Relaxed point defects in MgSbK (P4/nmm)

Each is one defect in a periodic cell, named by the atoms that it adds and removes. Nearby atoms may have rearranged, and its site needn't be the most stable one. Unless it was free, the lattice is the bulk crystal's, which may come from another functional.

One K vacancy (K35Mg36Sb36, charge -1), relaxed in r2SCAN:
107
Lattice="0 0 -16.4912 0 14.4617 -8.2456 14.4617 0 -8.2456" pbc="T T T"
K 13.361 13.361 -30.006
K 10.858 10.857 -27.652
Sb 13.256 8.43 -26.377
Sb 13.233 13.233 -26.371
Sb 8.431 13.256 -26.377
Mg 10.86 3.613 -24.738
Mg 8.442 6.023 -24.73
Mg 13.259 6.011 -24.739
Mg 6.023 8.442 -24.73
Mg 10.848 8.43 -24.73
Mg 8.43 10.848 -24.73
Mg 3.613 10.86 -24.738
Mg 13.248 10.853 -24.737
Mg 10.853 13.248 -24.737
Mg 6.011 13.259 -24.739
Sb 10.864 1.205 -23.101
Sb 6.04 6.04 -23.076
Sb 10.86 6.012 -23.086
Sb 10.834 10.834 -23.077
Sb 1.205 10.865 -23.101
Sb 6.012 10.861 -23.086
K 13.269 13.269 -21.872
K 13.361 3.513 -21.761
K 8.444 3.607 -21.834
K 3.606 8.444 -21.834
K 8.436 8.436 -21.827
K 13.265 8.427 -21.835
K 8.427 13.265 -21.835
K 3.513 13.361 -21.761
K 6.034 1.204 -19.417
K 10.874 1.204 -19.392
K 1.204 6.034 -19.417
K 6.029 6.028 -19.404
K 10.857 6.014 -19.406
K 10.844 10.844 -19.407
K 1.205 10.873 -19.392
K 6.014 10.857 -19.406
Sb 3.627 3.626 -18.178
Sb 13.245 13.244 -18.178
Sb 8.43 3.614 -18.132
Sb 13.232 3.639 -18.126
Sb 3.614 8.429 -18.132
Sb 8.436 8.436 -18.131
Sb 13.256 8.441 -18.132
Sb 3.64 13.232 -18.126
Sb 8.441 13.256 -18.133
Mg 13.299 1.205 -16.563
Mg 1.205 13.298 -16.563
Mg 3.61 1.205 -16.538
Mg 8.435 1.205 -16.488
Mg 1.206 3.61 -16.539
Mg 6.011 3.613 -16.493
Mg 10.853 3.624 -16.492
Mg 3.613 6.011 -16.493
Mg 8.431 6.023 -16.485
Mg 13.248 6.019 -16.492
Mg 1.205 8.435 -16.488
Mg 6.023 8.431 -16.485
Mg 10.849 8.442 -16.484
Mg 8.442 10.849 -16.484
Mg 3.624 10.852 -16.492
Mg 13.259 10.86 -16.493
Mg 6.019 13.248 -16.492
Mg 10.86 13.258 -16.493
Sb 1.206 1.206 -14.95
Sb 6.008 1.205 -14.855
Sb 10.852 1.205 -14.864
Sb 1.205 6.008 -14.856
Sb 1.205 10.852 -14.864
Sb 6.014 6.014 -14.842
Sb 10.834 6.039 -14.832
Sb 6.038 10.834 -14.832
Sb 10.86 10.86 -14.84
K 8.427 3.608 -13.588
K 13.267 3.605 -13.626
K 3.608 8.427 -13.588
K 8.436 8.436 -13.582
K 13.264 8.445 -13.589
K 3.605 13.267 -13.626
K 8.444 13.264 -13.589
K 3.511 3.511 -13.514
K 10.838 1.204 -11.169
K 6.015 6.014 -11.16
K 10.843 6.028 -11.158
K 1.205 10.838 -11.169
K 6.028 10.842 -11.159
K 5.999 1.204 -11.146
K 1.204 5.999 -11.146
Sb 3.639 3.639 -9.879
Sb 8.441 3.614 -9.885
Sb 13.245 3.626 -9.931
Sb 3.614 8.44 -9.885
Sb 8.436 8.435 -9.885
Sb 3.626 13.245 -9.931
Mg 3.573 1.204 -8.317
Mg 13.262 1.204 -8.292
Mg 1.205 3.574 -8.317
Mg 1.205 13.262 -8.292
Mg 8.436 1.204 -8.242
Mg 6.019 3.625 -8.245
Mg 3.624 6.018 -8.245
Mg 1.204 8.437 -8.242
Sb 1.206 1.206 -6.608
Sb 6.019 1.205 -6.619
Sb 1.205 6.02 -6.619
K 3.604 3.604 -5.38
K 1.204 1.204 -2.911

One Mg vacancy (K36Mg35Sb36, charge -2), relaxed in r2SCAN:
107
Lattice="0 0 -16.4912 0 14.4617 -8.2456 14.4617 0 -8.2456" pbc="T T T"
K 13.26 13.267 -30.082
K 10.836 10.859 -27.639
Sb 13.256 8.439 -26.384
Sb 8.442 13.265 -26.366
Sb 13.266 13.256 -26.382
Mg 13.246 1.205 -24.673
Mg 13.279 6.003 -24.737
Mg 10.846 8.437 -24.737
Mg 13.26 10.849 -24.737
Mg 8.414 10.868 -24.737
Mg 10.849 13.266 -24.736
Mg 1.301 13.351 -24.737
Mg 5.931 13.351 -24.737
Sb 10.779 1.206 -23.084
Sb 6.026 6.016 -23.092
Sb 10.841 6.028 -23.09
Sb 1.214 10.839 -23.108
Sb 6.017 10.839 -23.107
Sb 10.852 10.846 -23.089
K 3.616 13.417 -21.988
K 8.408 3.599 -21.807
K 13.26 3.607 -21.837
K 3.615 8.447 -21.84
K 8.423 8.447 -21.835
K 13.27 8.425 -21.835
K 8.433 13.267 -21.837
K 13.286 13.275 -21.806
K 10.834 1.204 -19.388
K 1.214 6.023 -19.391
K 6.017 6.023 -19.391
K 10.836 6.013 -19.392
K 1.222 10.874 -19.421
K 6.01 10.874 -19.421
K 10.857 10.858 -19.394
K 5.867 1.205 -19.238
Sb 3.615 3.746 -18.191
Sb 8.442 3.607 -18.121
Sb 13.267 3.614 -18.136
Sb 8.436 8.439 -18.139
Sb 13.256 8.43 -18.138
Sb 3.615 8.507 -18.142
Sb 3.615 13.276 -18.149
Sb 8.426 13.256 -18.136
Sb 13.25 13.265 -18.12
Mg 3.616 6.038 -16.555
Mg 13.281 1.205 -16.482
Mg 1.3 3.522 -16.49
Mg 5.931 3.521 -16.491
Mg 10.849 3.606 -16.49
Mg 8.414 6.003 -16.491
Mg 13.261 6.021 -16.491
Mg 1.214 8.439 -16.492
Mg 6.016 8.439 -16.492
Mg 10.846 8.436 -16.491
Mg 8.433 10.849 -16.492
Mg 3.616 10.872 -16.499
Mg 13.279 10.868 -16.491
Mg 1.213 13.265 -16.491
Mg 6.018 13.264 -16.491
Mg 10.844 13.266 -16.49
Mg 8.447 1.205 -16.428
Sb 1.214 6.034 -14.862
Sb 6.019 6.034 -14.862
Sb 1.076 1.206 -14.791
Sb 6.156 1.206 -14.79
Sb 10.914 1.206 -14.839
Sb 10.852 6.027 -14.845
Sb 10.841 10.846 -14.844
Sb 1.204 10.856 -14.846
Sb 6.027 10.856 -14.846
K 3.616 3.457 -13.744
K 8.433 3.607 -13.592
K 13.285 3.599 -13.561
K 3.616 8.424 -13.594
K 8.423 8.425 -13.589
K 13.27 8.446 -13.59
K 3.615 13.242 -13.564
K 8.407 13.274 -13.561
K 1.19 1.204 -11.174
K 6.042 1.204 -11.174
K 1.222 5.997 -11.176
K 6.009 5.997 -11.176
K 10.859 1.204 -11.143
K 10.856 6.013 -11.147
K 1.213 10.848 -11.146
K 6.017 10.848 -11.145
Sb 3.616 3.597 -9.905
Sb 8.427 3.614 -9.89
Sb 13.251 3.607 -9.875
Sb 3.615 8.368 -9.897
Sb 8.436 8.43 -9.892
Sb 3.615 13.125 -9.948
Mg 3.616 6 -8.255
Mg 3.615 10.835 -8.309
Mg 3.616 1.206 -8.245
Mg 8.412 1.204 -8.236
Mg 1.214 3.606 -8.245
Mg 6.017 3.606 -8.245
Mg 10.844 3.606 -8.245
Mg 8.432 6.021 -8.246
Mg 1.215 8.433 -8.246
Mg 6.016 8.433 -8.246
Sb 1.224 1.204 -6.586
Sb 6.007 1.204 -6.586
Sb 1.206 6.016 -6.601
K 3.615 3.631 -5.317
K 1.364 1.205 -2.746
